Relaxed surfaces of PrBr2C12 (Cmme)

Miller indices refer to the conventional cell with roughly a = 8.5 Å, b = 14.8 Å, c = 6.8 Å. A slab's termination, or an adsorbate's site, needn't be the most stable one. Unless it was free, the lattice is the bulk crystal's, which may come from another functional.

A (001) slab (8 Br, 48 C and 4 Pr atoms), relaxed in r2SCAN+rVV10 with the first 29 atoms held:
60
Lattice="8.5167 0 0 4.2584 7.4037 0 0 0 26.6485" pbc="T T F"
Br 2.129 1.864 11.171
Br 6.388 1.864 11.171
Br 6.388 5.54 11.171
Br 10.646 5.54 11.171
Pr 4.258 3.702 12.1
C 2.836 3.702 14.549
C 5.681 3.702 14.549
C 0.714 0 14.555
C 3.544 0 14.555
C 4.973 0 14.555
C 7.802 0 14.555
C 1.422 1.223 14.558
C 2.836 1.223 14.553
C 5.68 1.223 14.553
C 7.095 1.223 14.558
C 3.55 2.458 14.552
C 4.967 2.458 14.552
C 7.808 2.458 14.559
C 9.225 2.458 14.559
C 7.094 3.702 14.562
C 9.939 3.702 14.562
C 3.55 4.946 14.552
C 4.967 4.946 14.552
C 7.808 4.946 14.559
C 9.225 4.946 14.559
C 5.68 6.181 14.553
C 7.095 6.181 14.558
C 9.939 6.181 14.558
C 11.353 6.181 14.553
C 3.547 0.004 7.754
C 4.97 0.004 7.754
C 1.423 1.225 7.761
C 2.841 1.231 7.756
C 5.676 1.231 7.756
C 7.093 1.225 7.761
C 3.552 2.467 7.77
C 4.965 2.467 7.77
C 7.803 2.458 7.781
C 9.23 2.458 7.781
C 2.847 3.702 7.787
C 5.67 3.702 7.787
C 7.089 3.702 7.795
C 9.945 3.702 7.795
C 3.552 4.936 7.77
C 4.965 4.936 7.77
C 7.803 4.945 7.781
C 9.23 4.945 7.781
C 5.676 6.172 7.756
C 7.093 6.178 7.761
C 9.94 6.178 7.761
C 11.357 6.172 7.756
C 4.97 7.4 7.754
C 12.063 7.4 7.754
Pr 8.517 3.702 10.257
Pr 4.258 3.702 16.98
Pr 8.517 3.702 17.012
Br 2.14 1.87 17.937
Br 6.377 1.87 17.937
Br 6.377 5.533 17.937
Br 10.657 5.533 17.937

A (111) slab (12 Br, 72 C and 6 Pr atoms), relaxed in r2SCAN+rVV10:
90
Lattice="8.5409 0 0 4.2463 10.0159 0 0 0 29.7096" pbc="T T F"
Br 4.107 1.328 7.606
C 4.705 6.671 7.716
C 6.004 6.756 7.693
C 8.975 6.796 7.743
C 10.281 6.732 7.764
Pr 7.474 8.799 8.23
C 2.515 5.819 8.498
C 3.919 5.811 8.49
C 6.78 5.81 8.454
C 8.204 5.816 8.465
C 4.651 4.913 9.315
C 6.072 4.898 9.29
C 8.91 4.894 9.286
C 10.33 4.903 9.303
Br 4.825 9.759 9.387
C 2.507 3.995 10.137
C 6.783 3.982 10.12
C 8.198 3.98 10.118
C 3.935 4.007 10.151
C 1.79 3.087 10.967
C 4.653 3.091 10.976
C 6.077 3.089 10.968
C 8.905 3.087 10.964
Br 7.958 8.256 11.046
C 2.509 2.183 11.813
C 3.942 2.192 11.822
C 6.782 2.202 11.819
C 8.197 2.203 11.815
Br 11.169 7.305 11.81
Pr 5.246 8.576 11.948
C 1.802 1.318 12.684
C 4.653 1.32 12.698
C 6.07 1.322 12.69
C 8.909 1.324 12.685
Pr 3.186 4.679 12.892
Br 5.782 5.923 13.19
C 6.773 0.449 13.551
C 2.522 0.451 13.569
C 3.945 0.454 13.567
C 8.199 0.457 13.554
Br 9.107 4.834 14.191
C 4.625 9.595 14.436
C 6.06 9.593 14.433
C 8.898 9.594 14.425
C 10.309 9.595 14.417
C 3.916 8.702 15.274
C 6.772 8.702 15.292
C 8.184 8.703 15.285
C 11.022 8.704 15.276
Br 3.729 3.447 15.519
C 8.89 7.827 16.143
C 10.314 7.829 16.141
C 4.636 7.823 16.156
C 6.063 7.831 16.159
Br 7.054 2.358 16.52
Pr 9.649 3.602 16.818
C 3.927 6.957 17.024
C 6.766 6.959 17.02
C 8.183 6.961 17.012
C 11.033 6.963 17.025
Pr 11.836 9.721 17.762
Br 1.667 0.975 17.9
C 4.638 6.077 17.895
C 6.053 6.078 17.891
C 8.894 6.089 17.887
C 10.326 6.098 17.896
Br 4.878 0.024 18.664
C 2.504 5.194 18.742
C 3.931 5.194 18.745
C 6.759 5.192 18.742
C 8.182 5.19 18.733
C 4.638 4.301 19.591
C 6.053 4.299 19.589
C 8.901 4.273 19.559
C 10.329 4.286 19.573
Br 3.716 8.538 20.322
C 2.506 3.378 20.407
C 3.926 3.386 20.423
C 6.764 3.382 20.42
C 8.185 3.368 20.395
C 1.78 2.462 21.212
C 4.631 2.465 21.245
C 8.916 2.47 21.219
C 6.055 2.471 21.255
Pr 9.608 9.498 21.48
C 2.555 1.549 21.945
C 3.861 1.485 21.967
C 6.832 1.525 22.016
C 8.13 1.61 21.994
Br 8.728 6.953 22.103

A (021) slab (12 Br, 72 C and 6 Pr atoms), relaxed in r2SCAN+rVV10 with the first 30 atoms held:
90
Lattice="8.5167 0 0 4.2584 10.0314 0 0 0 29.7154" pbc="T T F"
C 3.55 4.545 12.781
C 4.967 4.545 12.781
C 7.808 4.55 12.776
C 9.225 4.55 12.776
Br 6.388 10.02 13.197
Br 10.646 10.02 13.197
C 2.836 5.457 13.614
C 5.68 5.457 13.614
C 7.095 5.461 13.61
C 9.939 5.461 13.61
Pr 4.258 1.972 13.751
C 3.544 6.361 14.437
C 4.973 6.361 14.437
C 7.802 6.361 14.437
C 9.231 6.361 14.437
Pr 8.517 0.719 15.122
C 5.68 7.266 15.26
C 7.095 7.262 15.264
C 9.939 7.262 15.264
C 11.353 7.266 15.26
Br 2.129 2.702 15.677
Br 6.388 2.702 15.677
C 3.55 8.178 16.093
C 4.967 8.178 16.093
C 7.808 8.173 16.098
C 9.225 8.173 16.098
C 5.681 9.098 16.93
C 7.094 9.089 16.94
C 9.939 9.089 16.94
C 11.352 9.098 16.93
Br 6.533 4.685 7.91
Br 10.501 4.685 7.91
C 7.897 9.005 8.108
C 9.136 9.005 8.108
C 4.94 8.806 8.226
C 12.093 8.806 8.226
Pr 4.258 6.565 8.719
C 5.659 9.916 8.743
C 7.059 9.942 8.728
C 9.974 9.942 8.728
C 11.374 9.916 8.743
C 0.712 0.897 9.457
C 3.545 0.895 9.45
C 4.972 0.895 9.45
C 7.805 0.897 9.457
Pr 8.517 5.396 9.898
C 1.424 1.848 10.226
C 2.834 1.841 10.233
C 5.682 1.841 10.233
C 7.093 1.848 10.226
Br 6.366 7.113 10.803
Br 10.667 7.113 10.803
C 7.807 2.772 11.049
C 9.227 2.772 11.049
C 3.549 2.749 11.068
C 4.968 2.749 11.068
C 2.834 3.648 11.925
C 5.682 3.648 11.925
C 7.096 3.657 11.916
C 9.937 3.657 11.916
C 4.971 9.977 17.803
C 7.806 9.96 17.804
C 9.227 9.96 17.804
C 12.062 9.977 17.803
Br 6.372 5.957 18.496
Br 10.661 5.957 18.496
C 1.423 0.823 18.66
C 2.843 0.814 18.661
C 5.674 0.814 18.661
C 7.094 0.823 18.66
C 3.549 1.713 19.491
C 4.967 1.713 19.491
C 7.807 1.719 19.491
C 9.226 1.719 19.491
C 1.421 2.656 20.283
C 2.837 2.655 20.282
C 5.679 2.655 20.282
C 7.095 2.656 20.283
Pr 4.258 6.5 20.593
Pr 8.517 6.5 20.568
C 3.545 3.628 21.043
C 4.971 3.628 21.043
C 7.805 3.63 21.043
C 9.229 3.63 21.043
Br 6.392 8.414 21.398
Br 10.642 8.414 21.398
C 2.798 4.676 21.656
C 5.719 4.676 21.656
C 7.057 4.679 21.652
C 9.976 4.679 21.652

A (112) slab (16 Br, 96 C and 8 Pr atoms), relaxed in r2SCAN+rVV10 with the first 42 atoms held:
120
Lattice="8.5409 0 0 -0.0484 16.2428 0 0 0 27.3678" pbc="T T F"
Br 6.923 11.775 11.764
C 0.356 3.383 11.888
C 1.769 3.388 11.889
C 4.623 3.375 11.884
C 6.057 3.375 11.887
Pr 7.455 8.877 12.071
Pr 1.037 13.007 12.221
C 2.484 2.266 12.404
C 3.918 2.267 12.407
C 6.772 2.253 12.403
C 8.185 2.258 12.404
Br 1.569 10.109 12.528
C 0.351 1.147 12.916
C 4.64 1.139 12.921
C 6.067 1.141 12.919
C 1.777 1.15 12.916
Br 4.8 8.42 13.302
C 2.5 0.025 13.435
C 3.934 0.023 13.433
C 6.774 0.028 13.426
C 8.187 0.03 13.422
C 1.747 15.148 13.933
C 4.6 15.143 13.946
C 6.013 15.145 13.942
C 0.312 15.15 13.935
Br 7.987 6.753 14.066
C 6.721 14.032 14.449
C 8.147 14.034 14.447
C 2.469 14.023 14.452
C 3.895 14.026 14.452
Br 2.677 5.064 14.84
C 0.328 12.906 14.961
C 1.763 12.907 14.964
C 4.602 12.915 14.964
C 6.015 12.92 14.965
Pr 3.209 2.166 15.147
Pr 5.332 6.296 15.297
C 2.477 11.785 15.479
C 3.89 11.789 15.48
C 6.73 11.798 15.481
C 8.164 11.798 15.484
Br 5.864 3.398 15.604
C 6.008 12.301 7.907
C 4.692 12.369 7.897
C 0.406 12.347 7.997
C 1.732 12.417 8.008
Br 3.261 1.056 8.159
Br 7.455 2.699 8.258
C 2.492 11.227 8.315
C 3.922 11.21 8.276
C 6.78 11.194 8.301
C 8.186 11.212 8.34
C 4.625 10.065 8.737
Pr 3.278 14.315 8.733
C 0.369 10.085 8.803
C 1.791 10.08 8.776
C 6.048 10.065 8.752
C 3.914 8.935 9.242
C 2.5 8.938 9.252
C 6.763 8.948 9.277
C 8.191 8.957 9.299
Pr 5.502 1.677 9.837
C 0.369 7.828 9.801
C 1.792 7.823 9.775
C 4.62 7.82 9.766
C 6.043 7.829 9.792
Br 5.952 15.185 9.937
C 2.496 6.703 10.284
C 3.914 6.702 10.28
C 6.761 6.711 10.326
C 8.193 6.711 10.322
Br 0.907 15.171 10.317
C 0.362 5.593 10.837
C 1.782 5.592 10.819
C 4.625 5.592 10.816
C 6.051 5.6 10.845
C 2.487 4.485 11.341
C 3.912 4.484 11.333
Br 3.686 12.828 11.267
C 6.766 4.491 11.366
C 8.188 4.492 11.365
C 0.334 10.689 16.034
C 1.76 10.688 16.027
C 4.599 10.681 16.003
C 6.021 10.682 16.001
Br 0.56 2.345 16.101
C 2.465 9.581 16.549
C 3.885 9.58 16.531
C 6.737 9.573 16.523
C 8.162 9.581 16.552
C 4.594 8.462 17.046
C 6.026 8.462 17.041
Br 3.339 0.001 17.05
C 0.332 8.471 17.087
C 1.75 8.469 17.083
Br 6.787 16.231 17.431
Pr 7.285 13.496 17.53
C 3.877 7.345 17.566
C 6.744 7.344 17.576
C 2.454 7.35 17.592
C 8.167 7.353 17.602
C 0.332 6.238 18.126
C 1.746 6.235 18.116
C 4.596 6.216 18.069
C 6.024 6.225 18.091
Pr 0.969 0.858 18.635
C 2.455 5.093 18.592
C 3.877 5.088 18.564
C 6.74 5.107 18.616
C 8.162 5.108 18.631
C 4.602 3.961 19.028
C 1.754 3.946 19.052
C 0.324 3.963 19.092
C 6.007 3.978 19.066
Br 5.332 12.474 19.11
Br 0.985 14.116 19.209
C 2.514 2.755 19.36
C 3.84 2.826 19.371
C 8.095 2.804 19.471
C 6.779 2.872 19.46

A (221) slab (16 Br, 96 C and 8 Pr atoms), relaxed in r2SCAN+rVV10:
120
Lattice="8.5409 0 0 4.2463 15.4195 0 0 0 28.5301" pbc="T T F"
Br 6.115 10.741 7.121
Br 4.284 3.269 7.795
C 4.731 14.382 7.946
C 6.013 14.464 7.949
C 10.239 14.537 8.055
C 8.955 14.632 8.054
Pr 3.045 1.08 8.843
C 10.213 6.355 8.911
C 3.918 13.802 8.931
C 6.788 13.756 8.925
C 8.98 6.369 8.956
C 8.197 13.817 8.961
C 11.058 13.867 8.971
C 4.632 6.822 9.19
C 6.003 6.876 9.241
Pr 5.2 9.156 9.183
C 2.51 5.728 9.84
C 3.926 5.835 9.91
C 8.125 5.769 9.88
C 6.723 5.88 9.946
C 4.643 13.191 10.004
C 6.066 13.152 9.992
C 8.922 13.199 10.02
C 10.339 13.248 10.043
Br 8.895 1.555 10.203
Br 10.949 9.401 10.4
C 1.761 5.043 10.863
C 4.619 5.107 10.924
C 6.042 5.121 10.928
C 8.869 5.06 10.877
C 6.787 12.593 11.087
C 8.208 12.601 11.091
C 3.933 12.662 11.117
C 11.055 12.678 11.126
Br 3.662 0.682 11.738
C 2.481 4.415 11.934
C 8.163 4.435 11.942
C 3.905 4.428 11.951
C 6.753 4.442 11.953
Pr 3.132 7.268 12.166
Br 5.694 8.563 12.152
C 4.655 12.124 12.216
C 6.078 12.092 12.208
C 8.922 12.097 12.207
C 10.339 12.131 12.218
Pr 1.03 1.031 12.953
C 1.767 3.815 13.01
C 4.624 3.822 13.024
C 6.039 3.825 13.019
C 8.881 3.826 13.011
C 3.945 11.599 13.324
C 6.793 11.573 13.318
C 8.21 11.571 13.316
C 11.055 11.596 13.321
Br 9.07 7.579 13.512
Br 11.174 15.251 13.492
C 2.495 3.25 14.106
C 6.747 3.25 14.102
C 3.917 3.253 14.107
C 8.167 3.251 14.101
C 4.668 11.041 14.429
C 6.089 11.043 14.428
C 8.919 11.04 14.423
C 10.341 11.043 14.424
Br 3.766 6.714 15.018
Br 5.908 14.461 15.038
C 1.781 2.696 15.209
C 4.625 2.721 15.215
C 6.043 2.719 15.212
C 8.891 2.694 15.206
C 3.955 10.466 15.519
C 6.797 10.467 15.511
C 8.211 10.47 15.506
C 11.069 10.477 15.52
Pr 11.806 13.261 15.577
C 2.496 2.161 16.312
C 3.914 2.195 16.323
C 6.757 2.201 16.322
C 8.181 2.168 16.314
Br 7.142 5.73 16.378
Pr 9.703 7.025 16.364
C 4.672 9.858 16.589
C 6.083 9.85 16.577
C 8.931 9.864 16.579
C 10.355 9.878 16.597
Br 9.173 13.61 16.792
C 1.781 1.615 17.404
C 8.903 1.631 17.413
C 4.628 1.691 17.439
C 6.049 1.7 17.443
C 6.793 9.171 17.602
C 8.217 9.186 17.607
C 3.966 9.232 17.653
C 11.074 9.25 17.667
Br 1.887 4.892 18.131
Br 3.941 12.737 18.327
C 2.496 1.044 18.487
C 3.914 1.094 18.51
C 6.769 1.14 18.538
C 8.192 1.101 18.526
C 6.113 8.412 18.584
C 8.91 8.458 18.62
C 4.71 8.524 18.65
C 10.326 8.564 18.69
Pr 7.636 5.136 19.347
C 6.833 7.416 19.289
C 8.203 7.47 19.34
C 1.777 0.425 19.559
C 0.376 0.49 19.599
C 4.639 0.476 19.569
C 6.047 0.536 19.605
C 2.622 7.938 19.619
C 3.856 7.923 19.574
Pr 9.791 13.213 19.687
C 8.127 15.08 20.476
C 6.843 15.175 20.475
C 11.069 15.248 20.581
C 12.351 15.33 20.584
Br 8.552 11.023 20.735
Br 6.721 3.552 21.409

A (221) slab (16 Br, 96 C and 8 Pr atoms), relaxed in r2SCAN+rVV10 with the first 41 atoms held:
120
Lattice="8.5409 0 0 4.2463 15.4195 0 0 0 27.7256" pbc="T T F"
Br 8.036 3.173 11.833
Br 10.159 10.882 11.833
C 2.528 6.879 12.105
C 3.941 6.878 12.1
C 6.794 6.882 12.114
C 8.229 6.879 12.113
C 4.651 14.589 12.105
C 6.064 14.593 12.103
C 8.917 14.58 12.107
C 10.352 14.582 12.11
Pr 7.504 9.622 12.204
Pr 5.38 3.543 13.093
C 1.815 6.286 13.192
C 4.655 6.286 13.183
C 6.09 6.283 13.183
C 8.943 6.287 13.197
C 3.939 13.996 13.192
C 6.778 14.003 13.187
C 8.213 14.005 13.189
C 11.067 13.992 13.194
Br 2.725 2.283 13.464
Br 4.848 9.993 13.464
C 2.523 5.698 14.265
C 3.949 5.699 14.261
C 6.812 5.693 14.272
C 8.238 5.695 14.27
C 4.646 13.413 14.267
C 6.072 13.415 14.265
C 8.935 13.409 14.276
C 10.361 13.41 14.273
Br 5.912 1.405 15.073
Br 8.036 9.115 15.073
C 1.817 5.116 15.344
C 4.671 5.103 15.348
C 8.945 5.112 15.346
C 3.941 12.821 15.341
C 11.069 12.822 15.346
Pr 3.257 0.145 15.445
C 6.106 5.105 15.35
C 6.794 12.824 15.355
C 8.229 12.821 15.354
Br 8.363 5.711 7.525
Br 10.811 12.735 7.671
C 3.859 9.106 7.826
C 4.747 1.591 7.896
C 6.041 1.663 7.911
C 2.627 9.151 7.861
C 6.9 9.184 7.872
C 8.13 9.273 7.91
C 1.722 1.715 8.014
C 8.976 1.786 8.007
C 6.809 0.895 8.845
C 4.678 8.579 8.817
C 6.067 8.612 8.829
C 8.219 0.944 8.88
C 2.538 1.014 8.901
C 3.944 0.955 8.855
Pr 7.326 3.611 8.917
C 8.955 8.724 8.892
C 10.344 8.664 8.866
C 0.403 0.308 9.934
C 4.662 0.323 9.922
C 6.09 0.273 9.904
C 2.53 8.037 9.932
C 3.947 8.015 9.919
C 6.795 8.059 9.933
Pr 9.352 12.903 9.934
C 1.818 0.36 9.958
C 8.224 8.105 9.958
Br 4.671 4.037 10.327
Br 6.695 11.725 10.33
C 4.653 7.456 11.015
C 6.075 7.469 11.019
C 8.943 7.476 11.032
C 10.363 7.464 11.022
C 11.061 15.108 10.995
C 12.482 15.116 10.998
C 6.772 15.171 11.025
C 8.195 15.166 11.021
Pr 5.429 9.481 16.33
C 6.822 4.547 16.449
C 8.231 4.554 16.447
Br 2.783 8.264 16.386
C 4.653 12.227 16.427
C 6.086 12.246 16.437
C 8.943 12.234 16.439
C 10.354 12.227 16.43
C 2.537 4.58 16.457
C 3.963 4.568 16.454
Br 0.644 0.499 16.618
C 8.941 4 17.545
C 3.942 11.611 17.498
C 11.063 11.61 17.494
C 6.808 11.658 17.532
C 8.229 11.653 17.523
C 1.825 4.036 17.564
C 6.115 4.019 17.562
C 4.684 4.05 17.582
Br 8.299 15.216 18.19
Br 5.954 7.394 18.329
Pr 3.215 6.365 18.538
C 8.261 3.341 18.595
C 6.858 3.431 18.632
C 4.674 10.952 18.56
C 6.076 11.026 18.602
C 8.955 11.039 18.591
C 10.341 10.991 18.563
C 2.517 3.468 18.679
C 3.937 3.549 18.707
Pr 1.354 0.227 19.513
C 8.994 2.478 19.451
C 1.813 2.601 19.546
C 3.865 10.291 19.494
C 11.168 10.361 19.486
C 6.005 2.967 19.634
C 6.893 10.474 19.59
C 8.128 10.504 19.576
C 4.771 3.028 19.708
Br 9.597 7.018 20.039
Br 4.436 13.653 21.055

A (110) slab (8 Br, 48 C and 4 Pr atoms), relaxed in r2SCAN+rVV10 with the first 25 atoms held:
60
Lattice="6.7686 0 0 0 8.5409 0 0 0 30.0316" pbc="T T F"
C 6.766 0.303 12.404
C 6.765 1.729 12.407
Pr 4.313 3.161 12.4
C 6.765 4.592 12.394
C 6.766 6.018 12.397
Br 3.384 5.816 13.33
C 6.765 2.435 13.635
C 6.762 3.87 13.634
C 0.003 6.723 13.623
C 0 8.136 13.627
C 0 0.308 14.865
C 6.766 1.721 14.869
C 0.007 4.574 14.859
C 0.004 6.009 14.858
Br 3.384 2.629 15.163
C 0.003 2.426 16.095
C 0.004 3.852 16.098
Pr 2.456 5.284 16.092
C 0.004 6.715 16.086
C 0.003 8.141 16.088
Br 3.384 7.939 17.021
C 6.766 0.306 17.315
C 0 1.719 17.318
C 0.004 4.558 17.326
C 0.007 5.993 17.325
Br 4.42 0.455 6.774
Pr 2.647 1.249 8.658
C 0.398 2.507 8.759
C 0.333 3.795 8.789
C 0.54 6.818 8.842
C 0.618 8.105 8.8
Br 3.573 3.922 9.743
C 0.149 1.73 9.937
C 0.199 4.602 9.928
C 0.268 6.004 9.943
C 0.228 0.32 9.951
C 0.039 2.449 11.163
C 0.074 3.881 11.158
C 0.112 6.724 11.175
C 0.088 8.141 11.176
Br 3.428 0.555 11.46
C 6.715 2.432 18.554
C 6.737 3.842 18.558
C 6.767 6.702 18.552
C 6.719 8.132 18.552
Br 3.315 4.577 18.833
Pr 4.23 7.254 19.683
C 6.631 0.303 19.784
C 6.621 1.721 19.781
C 6.691 4.555 19.786
C 6.722 5.977 19.794
Br 3.027 0.824 20.888
C 6.547 2.443 21.012
C 6.585 3.83 21.012
C 6.614 6.709 21.031
C 6.55 8.113 21.028
C 6.447 1.62 22.131
C 6.501 4.655 22.136
C 6.44 0.381 22.161
C 6.482 5.899 22.169
